Relaxed crystal structures

LiSmSe2 (R-3m), relaxed in PBEsol:
{"group": "R-3m", "cell": {"a": 4.094, "c": 19.19}, "sites": [["Li", "3a", 0, 0, 0], ["Sm", "3b", 0, 0, 0.5], ["Se", "6c", 0, 0, 0.2531]]}

SmAgSe2 (R-3m), relaxed in r2SCAN+rVV10:
{"group": "R-3m", "cell": {"a": 4.227, "c": 19.024}, "sites": [["Ag", "3a", 0, 0, 0], ["Sm", "3b", 0, 0, 0.5], ["Se", "6c", 0, 0, 0.2512]]}

NdSmN2 (R-3m), relaxed in r2SCAN+rVV10:
{"group": "R-3m", "cell": {"a": 3.605, "c": 17.665}, "sites": [["Nd", "3a", 0, 0, 0], ["Sm", "3b", 0, 0, 0.5], ["N", "6c", 0, 0, 0.2486]]}

PmSmN2 (R-3m), relaxed in r2SCAN+rVV10:
{"group": "R-3m", "cell": {"a": 3.585, "c": 17.553}, "sites": [["Pm", "3a", 0, 0, 0], ["Sm", "3b", 0, 0, 0.5], ["N", "6c", 0, 0, 0.2495]]}

LiSmSe2 (P-3m1), relaxed in r2SCAN+rVV10:
{"group": "P-3m1", "cell": {"a": 4.07, "c": 6.755}, "sites": [["Li", "1b", 0, 0, 0.5], ["Sm", "1a", 0, 0, 0], ["Se", "2d", "1/3", "2/3", 0.256]]}
